Relaxed structures from a DFT study of these cases:
- an O vacancy with added F near the interface of amorphous Al2O3 on amorphous In3GaZn2O8
- an O vacancy near the interface of amorphous Al2O3 on amorphous In3GaZn2O8

They can include metastable forms and reference structures, such as a clean host or a free molecule. Learned potentials proposed many of the starting structures, and made any amorphous part.

A periodic cell (Al52Ga10In30O157Zn20, charge +2), relaxed in r2SCAN:
269
Lattice="11 0 0 0 11 0 0 0 26.1985" pbc="T T T"
O 7.567 9.412 0.221
O 0.382 10.005 0.196
In 8.277 3.461 0.382
In 2.602 3.687 0.587
O 5.571 7.094 0.598
Zn 3.666 0.28 0.731
Zn 6.958 0.182 0.757
O 9.249 5.136 0.989
Ga 5.763 5.202 1.016
O 6.016 3.128 1.119
In 3.508 7.393 1.097
In 9.424 9.065 1.067
O 1.359 7.67 1.171
O 3.887 5.152 1.395
In 0.124 5.967 1.4
Zn 0.1 2.397 1.593
O 9.236 2.196 1.698
O 3.306 9.627 1.717
O 3.325 1.988 1.867
Zn 1.371 9.668 1.944
O 1.071 3.958 2.259
O 5.885 0.069 2.396
O 9.454 7.451 2.398
O 0.895 0.761 2.549
O 8.878 10.483 2.563
O 6.541 5.572 2.744
Zn 8.472 5.695 2.683
In 5.359 2.077 2.766
O 4.002 7.209 3.163
Ga 2.375 1.515 3.434
Zn 4.143 5.129 3.389
Ga 10.353 0.085 3.478
Zn 8.907 2.698 3.513
In 4.325 9.441 3.531
O 0.58 6.483 3.626
O 0.247 9.41 3.601
O 7.189 1.942 3.92
O 9.452 4.48 4.008
Ga 10.199 7.709 4.102
In 7.298 10.682 4.124
O 3.616 0.373 4.241
O 4.713 3.465 4.2
Zn 2.341 7.087 4.237
O 6.169 8.921 4.244
In 0.654 4.411 4.311
In 6.4 6.861 4.532
O 10.055 1.466 4.62
O 2.67 5.26 4.809
O 1.79 2.542 4.858
O 8.532 7.105 5.003
O 2.964 8.696 5.164
Zn 1.191 9.456 5.319
In 6.357 2.859 5.608
O 8.833 10.151 5.596
O 6.842 4.967 5.69
O 10.838 8.092 5.891
Zn 4.357 0.512 6.008
O 6.407 0.528 6.008
In 8.954 5.014 6.033
In 3.183 3.822 6.115
O 0.097 4.803 6.332
O 5.188 6.923 6.269
In 9.13 1.028 6.483
Zn 1.186 1.541 6.468
O 4.567 2.367 6.643
O 8.171 2.966 6.785
In 8.853 8.402 6.821
O 1.272 10.619 6.8
Zn 0.392 6.555 7.033
In 3.871 8.245 7.051
Zn 5.851 5.455 7.314
O 10.659 1.782 7.577
O 9.347 6.446 7.645
O 4.33 10.306 7.573
O 2.128 2.837 7.686
O 1.765 7.77 7.847
O 7.157 8.804 7.991
In 6.43 10.819 8.026
O 4.186 4.71 8.121
Ga 0.865 9.471 8.144
O 8.338 0.608 8.462
In 3.998 2.584 8.702
O 10.133 9.197 8.795
In 7.792 2.817 8.873
O 5.944 1.754 9.005
In 0.376 3.053 8.978
O 6.827 4.886 8.983
O 4.332 8.012 9.165
Zn 8.653 5.664 9.255
O 9.495 3.926 9.71
In 3.837 10.123 9.707
Zn 2.292 7.553 9.777
In 6.511 8.124 9.822
O 1.732 9.738 9.764
O 3.236 1.128 9.999
In 4.841 5.275 10.064
In 9.283 0.172 10.241
O 5.946 10.136 10.263
O 1.744 3.763 10.367
Ga 10.127 8.133 10.36
O 10.831 1.498 10.487
O 8.489 7.233 10.455
Zn 1.456 0.494 10.636
O 0.538 7.012 10.618
O 4.59 3.33 10.803
O 7.982 1.822 10.953
Zn 6.008 1.935 11.004
O 3.202 6.336 11.039
O 5.986 6.619 11.251
Ga 2.918 2.806 11.537
O 9.839 9.574 11.584
In 1.408 5.375 11.707
In 9.377 3.136 11.822
O 3.523 9.459 11.886
Zn 7.848 6.413 12.2
Zn 5.309 10.363 12.191
O 2.104 1.321 12.317
In 4.412 7.477 12.397
O 10.756 4.488 12.624
O 5.408 1.191 12.713
O 7.93 4.534 12.68
O 2.718 4.116 12.845
O 5.967 8.798 12.981
O 10.003 1.618 13.311
Ga 9.806 8.978 13.381
O 8.494 7.679 13.54
Ga 0.845 1.471 13.596
In 2.318 9.402 13.615
O 0.462 8.296 13.862
O 3.225 7.515 14.028
Ga 6.263 1.328 14.253
Al 7.327 4.249 14.3
Al 0.012 4.32 14.343
Zn 3.644 4.228 14.432
O 5.554 4.465 14.437
O 1.181 10.925 14.524
O 7.569 2.481 14.657
In 7.001 8.7 14.698
O 0.924 2.88 14.759
O 1.011 5.649 14.845
O 9.217 10.03 14.82
In 9.29 1.21 15.251
Al 0.559 7.301 15.331
O 6.33 10.898 15.303
O 9.588 4.454 15.383
O 7.393 5.671 15.463
O 2.994 9.406 15.68
Al 5.587 5.656 15.864
O 3.77 5.815 15.883
O 5.523 7.553 15.87
Al 3.546 7.668 15.895
Al 8.98 6.001 16.143
O 9.921 7.513 16.075
O 2.872 3.612 16.246
Al 1.773 10.551 16.231
Al 2.035 5.33 16.415
Al 1.26 2.632 16.538
Al 9.469 9.346 16.541
O 1.789 7.155 16.597
O 2.211 1.161 16.74
O 7.652 8.928 16.741
O 10.47 2.075 16.758
O 0.208 9.848 16.911
O 8.465 0.253 17.031
O 0.632 4.321 17.148
Al 6.712 10.692 17.05
O 5.609 4.415 17.25
Al 9.832 3.702 17.278
O 8.069 3.054 17.593
Al 3.983 3.898 17.617
Al 6.199 8.056 17.585
O 5.347 9.733 17.556
O 9.016 5.279 17.746
O 3.91 7.718 17.913
Al 7.24 4.639 18.043
O 6.785 6.435 18.022
O 2.489 10.301 18.209
Al 8.134 1.482 18.316
O 2.708 5.127 18.311
O 6.484 0.861 18.538
Al 2.716 1.209 18.536
O 4.176 2.388 18.461
Al 3.936 9.374 18.482
Al 0.764 9.63 18.639
O 1.435 2.459 18.731
Al 2.629 6.885 18.845
O 10.256 3.489 19.15
Al 1.092 4.296 19.058
O 10.049 9.066 19.15
O 1.347 8.059 19.198
O 6.736 8.478 19.294
O 0.174 5.784 19.443
O 9.232 1.05 19.585
Al 10.887 1.836 19.568
O 0.508 0.081 19.662
Al 7.262 6.799 19.74
Al 5.21 1.593 19.754
O 7.51 4.724 19.843
Al 9.466 5.044 19.855
Al 10.668 7.456 19.906
O 3.527 0.804 20.135
O 8.971 6.798 20.087
O 4.465 9.258 20.226
Al 9.535 10.387 20.242
O 3.399 6.689 20.452
Al 6.351 9.726 20.465
O 1.889 4.207 20.809
O 5.991 2.803 20.88
O 5.934 6.364 20.883
O 8.006 10.049 21.012
O 5.751 0.352 21.084
O 0.482 1.873 21.273
Al 6.184 4.603 21.275
Al 4.758 7.669 21.307
Al 3.771 10.517 21.37
Al 0.857 0.148 21.539
O 9.868 4.627 21.563
Al 2.936 5.429 21.579
O 0.127 7.471 21.626
O 2.086 9.876 21.552
O 10.336 10.349 21.82
O 6.147 8.733 22.019
Al 1.411 3.063 22.069
O 4.373 4.522 22.142
Al 6.581 1.63 22.216
Al 1.688 8.124 22.382
Al 0.086 5.743 22.472
O 3.566 8.162 22.585
O 8.229 2.248 22.651
O 1.852 6.233 22.714
Al 7.608 9.504 22.653
O 7.211 4.801 22.796
O 2.805 2.341 22.934
Al 8.863 4.064 22.926
O 4.068 10.918 23.145
O 0.656 4.002 23.296
O 1.025 0.401 23.438
Al 4.18 3.339 23.447
O 7.025 0.027 23.463
O 8.963 8.811 23.535
Al 10.411 9.905 23.496
O 5.629 2.332 23.601
O 9.809 5.813 23.743
Al 2.695 0.788 23.818
O 0.76 8.764 23.873
O 5.002 6.361 24.047
Al 8.62 1.509 24.242
Al 6.549 5.685 24.202
Al 4.127 7.819 24.205
Al 5.44 10.734 24.283
Al 9.233 7.277 24.455
O 9.848 0.269 24.595
O 9.383 3.296 24.577
O 5.363 9.036 24.79
Al 0.111 3.789 24.933
O 7.537 7.024 24.854
O 4.032 3.319 25.234
Al 0.585 0.544 25.338
O 2.811 7.952 25.347
O 2.414 0.503 25.495
Al 5.719 2.536 25.529
O 6.591 4.518 25.535
O 7.487 1.733 25.609
Al 1.03 8.339 25.632
O 5.218 0.703 25.763
O 0.541 2.276 25.84
O 10.276 7.689 25.811
Al 6.534 8.15 25.805
O 1.036 4.904 25.942

A periodic cell (Al52Ga10In30O157Zn20), relaxed in r2SCAN:
269
Lattice="11 0 0 0 11 0 0 0 26.1985" pbc="T T T"
O 7.55 9.446 0.233
O 0.368 10.046 0.194
In 8.29 3.489 0.365
In 2.581 3.704 0.622
O 5.57 7.14 0.649
Zn 3.647 0.299 0.747
Zn 6.945 0.217 0.775
Ga 5.755 5.236 1.043
O 9.247 5.159 1.005
O 5.993 3.155 1.142
In 3.486 7.412 1.079
O 1.332 7.698 1.145
In 9.408 9.081 1.068
O 3.876 5.176 1.41
In 0.117 5.988 1.407
Zn 0.077 2.383 1.601
O 9.209 2.21 1.699
O 3.297 9.639 1.717
O 3.321 1.994 1.901
Zn 1.361 9.69 1.937
O 1.064 3.942 2.257
O 5.875 0.077 2.41
O 9.457 7.464 2.4
O 0.885 0.758 2.559
O 8.876 10.483 2.573
Zn 8.478 5.692 2.709
In 5.359 2.088 2.782
O 6.543 5.585 2.761
O 3.945 7.221 3.151
Zn 4.138 5.143 3.41
Ga 10.352 0.061 3.5
Ga 2.371 1.497 3.456
Zn 8.891 2.68 3.524
In 4.305 9.411 3.544
O 0.58 6.467 3.606
O 0.264 9.401 3.614
O 7.179 1.924 3.941
O 9.457 4.459 4.008
Ga 10.205 7.698 4.109
In 7.288 10.656 4.137
O 4.723 3.479 4.212
O 6.166 8.886 4.212
O 3.578 0.326 4.266
In 0.665 4.39 4.305
Zn 2.324 7.076 4.268
O 10.048 1.451 4.618
In 6.433 6.843 4.566
O 2.67 5.244 4.822
O 1.793 2.53 4.872
O 8.555 7.08 5.005
O 2.961 8.674 5.201
Zn 1.196 9.449 5.348
In 6.34 2.826 5.634
O 8.852 10.106 5.583
O 6.872 4.939 5.687
O 10.863 8.053 5.889
Zn 4.346 0.444 6.033
O 6.386 0.45 5.999
In 8.976 4.949 6.052
In 3.179 3.825 6.167
O 5.16 6.862 6.249
O 0.123 4.784 6.305
In 9.155 0.977 6.489
Zn 1.187 1.535 6.492
O 4.543 2.311 6.618
O 8.154 2.904 6.771
O 1.19 10.604 6.84
In 8.894 8.36 6.851
Zn 0.406 6.513 7.05
In 3.876 8.189 7.088
Zn 5.878 5.425 7.313
O 10.629 1.913 7.506
O 9.373 6.379 7.644
O 4.319 10.245 7.603
O 2.145 2.785 7.716
O 1.785 7.697 7.857
O 7.146 8.685 7.952
In 6.449 10.72 8.021
O 4.206 4.646 8.081
Ga 0.898 9.395 8.169
O 8.378 0.496 8.433
In 4.019 2.483 8.7
O 10.166 9.074 8.782
O 5.981 1.668 8.946
In 7.824 2.758 8.866
O 6.864 4.812 8.938
In 0.4 2.976 9.047
O 4.329 7.929 9.181
Zn 8.68 5.604 9.27
O 9.518 3.878 9.734
Zn 2.307 7.466 9.831
In 6.522 8.031 9.827
O 1.775 9.622 9.783
In 3.891 10.039 9.795
O 3.238 1.04 10.014
In 4.858 5.158 10.051
O 6.026 10.052 10.208
In 9.262 0.109 10.261
O 10.863 1.363 10.408
O 1.796 3.639 10.413
O 8.521 7.184 10.446
Ga 10.186 8.04 10.378
Zn 1.456 0.36 10.65
O 4.621 3.216 10.73
O 0.576 6.897 10.658
O 8.021 1.788 10.884
Zn 6.032 1.768 10.962
O 3.229 6.212 11.07
O 6.005 6.48 11.187
Ga 2.986 2.619 11.552
O 9.893 9.524 11.56
In 1.518 5.207 11.806
In 9.319 3.126 11.863
O 3.619 9.334 11.901
Zn 7.859 6.419 12.198
O 2.055 1.168 12.325
Zn 5.477 10.213 12.259
In 4.441 7.279 12.458
O 5.437 1.021 12.569
O 10.781 4.418 12.63
O 7.925 4.545 12.655
O 6.101 8.531 12.784
O 2.852 3.88 12.906
O 9.968 1.6 13.297
Ga 9.883 8.997 13.373
O 8.604 7.657 13.526
Ga 0.802 1.415 13.612
In 2.418 9.437 13.622
O 0.538 8.303 13.833
O 3.272 7.544 14.081
Al 7.185 4.23 14.22
O 5.465 4.708 14.271
Ga 5.628 1.506 14.386
Zn 3.935 3.398 14.449
Al 0.03 4.273 14.352
O 1.204 10.888 14.539
O 7.365 2.484 14.553
In 7.029 8.629 14.573
O 0.933 2.833 14.754
O 1.069 5.609 14.764
O 9.312 10.045 14.819
O 6.364 10.752 14.945
In 9.04 1.327 15.193
Al 0.628 7.251 15.25
O 9.62 4.419 15.389
O 7.387 5.644 15.43
O 3.024 9.433 15.731
Al 5.548 5.689 15.795
O 5.58 7.598 15.858
Al 3.565 7.686 15.936
O 3.8 5.878 16.027
O 9.979 7.436 16.002
Al 8.985 5.944 16.082
Al 1.77 10.565 16.236
O 2.877 3.608 16.252
Al 2.099 5.312 16.33
Al 9.592 9.199 16.402
Al 1.211 2.642 16.538
O 1.786 7.144 16.573
Al 6.737 10.557 16.638
O 10.399 2.086 16.72
O 7.75 8.94 16.666
O 2.154 1.176 16.779
O 0.222 9.821 16.934
O 8.143 0.503 16.955
O 0.632 4.341 17.127
O 5.624 4.461 17.22
Al 9.781 3.682 17.302
O 5.412 9.817 17.462
Al 3.994 3.949 17.601
Al 6.256 8.107 17.567
O 7.98 3.079 17.733
O 8.984 5.293 17.72
O 3.936 7.81 17.904
Al 7.215 4.702 18.068
O 6.787 6.505 18.071
O 2.511 10.359 18.25
O 2.709 5.155 18.334
Al 7.924 1.479 18.41
Al 3.991 9.474 18.413
O 4.181 2.439 18.494
Al 2.69 1.268 18.566
O 1.413 2.515 18.741
Al 0.781 9.667 18.668
Al 2.655 6.934 18.795
O 6.427 0.73 19.039
Al 1.087 4.356 19.024
O 10.239 3.539 19.154
O 1.353 8.079 19.182
O 10.075 9.106 19.206
O 6.747 8.61 19.28
O 0.144 5.821 19.442
O 9.238 1.069 19.494
Al 10.864 1.885 19.551
O 0.523 0.137 19.669
Al 7.267 6.932 19.76
Al 5.104 1.702 19.9
O 7.494 4.796 19.88
Al 9.444 5.091 19.859
Al 10.677 7.496 19.906
O 8.972 6.858 20.096
O 3.428 0.941 20.234
O 4.48 9.437 20.163
Al 9.543 10.455 20.232
Al 6.364 10.074 20.275
O 3.428 6.785 20.419
O 1.891 4.291 20.816
O 5.94 2.924 20.949
O 5.954 6.485 20.914
O 7.983 10.245 21.005
Al 4.791 7.834 21.234
O 5.591 0.475 21.322
O 0.467 1.939 21.271
Al 6.188 4.722 21.291
Al 3.793 10.616 21.423
Al 0.872 0.215 21.541
O 9.853 4.676 21.574
Al 2.948 5.532 21.555
O 0.132 7.522 21.626
O 2.095 9.929 21.574
O 10.342 10.416 21.815
O 6.113 8.892 21.964
Al 1.41 3.133 22.057
O 4.365 4.635 22.176
Al 6.518 1.759 22.266
Al 1.695 8.194 22.367
Al 0.089 5.795 22.469
O 3.59 8.21 22.561
Al 7.56 9.606 22.594
O 8.189 2.306 22.666
O 1.86 6.305 22.713
O 7.202 4.873 22.826
Al 8.85 4.113 22.939
O 2.803 2.43 22.959
O 4.007 10.947 23.247
O 0.651 4.061 23.3
O 7.049 0.097 23.544
O 1.023 0.485 23.452
Al 4.156 3.453 23.483
O 8.913 8.859 23.475
Al 10.372 9.934 23.473
O 5.605 2.438 23.662
O 9.809 5.88 23.739
Al 2.678 0.888 23.867
O 0.739 8.825 23.861
Al 8.528 1.468 24.224
Al 6.533 5.727 24.24
O 4.973 6.385 24.156
Al 4.114 7.861 24.19
Al 5.426 10.765 24.307
Al 9.202 7.343 24.42
O 9.819 0.289 24.582
O 9.36 3.353 24.579
O 5.352 9.066 24.802
Al 0.09 3.828 24.93
O 7.525 7.068 24.873
Al 0.551 0.586 25.326
O 4.001 3.371 25.274
O 2.792 8.007 25.331
O 2.377 0.597 25.542
O 7.466 1.769 25.633
Al 5.691 2.578 25.565
O 6.588 4.561 25.574
Al 1.005 8.388 25.616
O 5.201 0.74 25.787
O 0.482 2.312 25.844
O 10.242 7.758 25.779
Al 6.514 8.183 25.823
O 1.024 4.93 25.953

A periodic cell (Al52Ga10In30O157Zn20, charge +1, net moment 1 μB), relaxed in r2SCAN:
269
Lattice="11 0 0 0 11 0 0 0 26.1985" pbc="T T T"
O 7.572 9.416 0.208
O 0.388 10.008 0.186
In 8.266 3.469 0.39
In 2.6 3.685 0.591
O 5.561 7.096 0.58
Zn 3.677 0.281 0.739
Zn 6.98 0.191 0.764
O 9.25 5.145 0.971
Ga 5.758 5.205 1.013
O 6.014 3.126 1.11
In 3.501 7.395 1.096
In 9.425 9.067 1.069
O 1.353 7.671 1.161
O 3.884 5.155 1.386
In 0.128 5.961 1.411
Zn 0.095 2.389 1.599
O 9.229 2.202 1.692
O 3.305 9.625 1.71
O 3.319 1.99 1.86
Zn 1.37 9.676 1.945
O 1.067 3.954 2.253
O 5.883 0.077 2.376
O 9.454 7.45 2.39
O 0.891 0.757 2.549
O 8.874 10.495 2.546
O 6.544 5.575 2.724
Zn 8.474 5.695 2.678
In 5.354 2.079 2.765
O 3.992 7.207 3.155
Ga 2.373 1.518 3.435
Zn 4.143 5.136 3.39
Ga 10.344 0.078 3.489
Zn 8.902 2.699 3.515
In 4.316 9.437 3.535
O 0.578 6.477 3.612
O 0.24 9.406 3.59
O 7.185 1.945 3.912
O 9.451 4.484 3.998
Ga 10.195 7.701 4.099
In 7.29 10.687 4.123
O 3.624 0.38 4.227
O 4.716 3.473 4.186
Zn 2.335 7.087 4.245
O 6.174 8.916 4.208
In 0.653 4.404 4.312
In 6.404 6.862 4.532
O 10.055 1.474 4.612
O 2.665 5.259 4.798
O 1.793 2.546 4.856
O 8.534 7.105 4.994
O 2.958 8.702 5.154
Zn 1.182 9.455 5.317
In 6.35 2.864 5.606
O 8.845 10.155 5.572
O 6.838 4.974 5.681
O 10.841 8.084 5.879
Zn 4.347 0.518 6.007
O 6.398 0.525 5.996
In 8.952 5.011 6.033
In 3.177 3.851 6.139
O 0.098 4.804 6.326
O 5.171 6.927 6.253
In 9.13 1.03 6.481
Zn 1.196 1.542 6.47
O 4.558 2.374 6.632
O 8.169 2.97 6.773
In 8.858 8.409 6.822
O 1.268 10.618 6.794
Zn 0.385 6.555 7.045
In 3.864 8.252 7.055
Zn 5.852 5.474 7.311
O 10.663 1.783 7.567
O 9.345 6.445 7.637
O 4.317 10.316 7.571
O 2.123 2.842 7.688
O 1.762 7.772 7.844
O 7.147 8.808 7.971
In 6.424 10.825 8.023
O 4.181 4.715 8.107
Ga 0.862 9.472 8.144
O 8.333 0.621 8.457
In 3.995 2.588 8.7
O 10.128 9.181 8.781
In 7.783 2.824 8.867
O 5.934 1.755 9.001
In 0.364 3.057 8.975
O 6.823 4.892 8.975
O 4.321 8.021 9.169
Zn 8.649 5.673 9.254
O 9.49 3.935 9.708
In 3.827 10.139 9.709
Zn 2.3 7.553 9.777
In 6.512 8.13 9.816
O 1.723 9.749 9.764
O 3.213 1.148 10.01
In 4.848 5.283 10.06
In 9.247 0.171 10.262
O 5.94 10.145 10.261
O 1.74 3.754 10.365
Ga 10.135 8.133 10.359
O 10.8 1.512 10.495
O 8.497 7.234 10.461
Zn 1.421 0.495 10.634
O 0.549 7.013 10.618
O 4.587 3.338 10.803
O 7.965 1.835 10.962
Zn 6.001 1.951 11.009
O 3.208 6.332 11.047
O 5.994 6.621 11.265
Ga 2.914 2.784 11.523
O 9.866 9.564 11.6
In 1.412 5.367 11.694
In 9.383 3.139 11.811
O 3.519 9.459 11.893
Zn 7.847 6.414 12.197
Zn 5.311 10.37 12.178
O 2.089 1.304 12.318
In 4.416 7.483 12.396
O 10.758 4.493 12.63
O 5.387 1.2 12.722
O 7.937 4.534 12.692
O 2.703 4.089 12.846
O 5.964 8.813 12.993
O 9.996 1.62 13.322
Ga 9.813 8.961 13.386
Ga 0.837 1.466 13.596
O 8.499 7.663 13.563
In 2.317 9.402 13.616
O 0.469 8.292 13.894
O 3.235 7.518 14.041
Ga 6.253 1.328 14.255
Al 7.317 4.241 14.298
Al 0.022 4.319 14.342
Zn 3.645 4.223 14.416
O 5.55 4.469 14.44
O 1.179 10.926 14.537
O 7.56 2.48 14.674
In 7.008 8.709 14.697
O 0.924 2.874 14.765
O 9.222 10.02 14.829
O 1.021 5.644 14.862
In 9.285 1.205 15.253
O 6.339 10.9 15.311
O 9.611 4.453 15.404
Al 0.569 7.295 15.355
O 7.397 5.643 15.485
O 2.987 9.398 15.699
Al 5.589 5.651 15.867
O 3.773 5.81 15.892
O 5.531 7.547 15.876
Al 3.554 7.663 15.894
Al 8.986 5.995 16.149
O 9.928 7.506 16.097
O 2.878 3.602 16.248
Al 1.768 10.549 16.232
Al 2.044 5.317 16.419
Al 1.262 2.624 16.535
Al 9.473 9.34 16.544
O 1.795 7.138 16.629
O 2.21 1.154 16.753
O 10.474 2.068 16.767
O 7.656 8.927 16.751
O 0.21 9.844 16.924
O 8.471 0.249 17.041
Al 6.719 10.689 17.054
O 0.643 4.311 17.16
Al 9.84 3.699 17.275
O 5.611 4.411 17.258
O 8.074 3.052 17.597
Al 3.986 3.89 17.619
Al 6.203 8.053 17.585
O 5.351 9.733 17.56
O 9.024 5.276 17.758
O 3.918 7.715 17.918
Al 7.245 4.637 18.04
O 6.791 6.433 18.024
O 2.491 10.301 18.23
Al 8.138 1.481 18.319
O 2.716 5.116 18.319
O 6.488 0.86 18.542
Al 2.718 1.206 18.546
O 4.179 2.381 18.464
Al 3.938 9.37 18.481
Al 0.766 9.632 18.649
O 1.44 2.453 18.749
Al 2.622 6.882 18.828
Al 1.097 4.29 19.06
O 10.26 3.488 19.154
O 1.348 8.06 19.205
O 10.051 9.065 19.161
O 6.734 8.474 19.296
O 0.181 5.784 19.442
O 9.231 1.053 19.594
Al 10.887 1.836 19.574
O 0.501 0.081 19.673
Al 7.264 6.796 19.74
Al 5.214 1.59 19.758
O 7.51 4.723 19.843
Al 9.469 5.043 19.847
Al 10.669 7.455 19.907
O 3.528 0.809 20.149
O 8.973 6.796 20.087
O 4.465 9.26 20.226
Al 9.539 10.39 20.247
O 3.396 6.691 20.445
Al 6.351 9.725 20.463
O 1.887 4.207 20.813
O 5.995 2.8 20.881
O 5.933 6.361 20.88
O 8.008 10.044 21.011
O 5.758 0.351 21.083
O 0.478 1.875 21.281
Al 6.185 4.601 21.272
Al 4.756 7.667 21.302
Al 3.766 10.512 21.373
Al 0.856 0.151 21.551
O 9.87 4.628 21.559
Al 2.936 5.432 21.572
O 0.125 7.471 21.627
O 2.08 9.874 21.55
O 10.333 10.355 21.829
O 6.146 8.729 22.015
Al 1.409 3.066 22.073
O 4.373 4.521 22.132
Al 6.586 1.626 22.219
Al 1.686 8.126 22.38
Al 0.086 5.744 22.47
O 3.565 8.167 22.58
O 8.233 2.25 22.651
O 1.853 6.235 22.71
Al 7.603 9.504 22.651
O 7.211 4.804 22.792
O 2.806 2.348 22.934
Al 8.865 4.073 22.925
O 4.067 10.921 23.143
O 0.653 4.007 23.299
O 1.035 0.407 23.44
Al 4.183 3.345 23.444
O 7.017 0.026 23.454
O 8.958 8.811 23.533
Al 10.404 9.902 23.503
O 5.63 2.337 23.595
O 9.801 5.817 23.735
Al 2.702 0.798 23.823
O 0.758 8.768 23.868
O 4.997 6.36 24.024
Al 8.635 1.527 24.246
Al 6.544 5.688 24.197
Al 4.125 7.818 24.201
Al 5.44 10.734 24.282
Al 9.227 7.278 24.455
O 9.852 0.275 24.591
O 9.385 3.303 24.574
O 7.53 7.028 24.848
O 5.362 9.036 24.782
Al 0.112 3.792 24.938
O 4.031 3.321 25.228
Al 0.593 0.546 25.339
O 2.808 7.952 25.338
O 2.421 0.512 25.499
Al 5.718 2.535 25.525
O 6.586 4.521 25.526
O 7.49 1.737 25.602
Al 1.027 8.341 25.63
O 5.218 0.707 25.753
O 0.537 2.277 25.838
O 10.271 7.7 25.8
Al 6.532 8.156 25.804
O 1.038 4.908 25.939
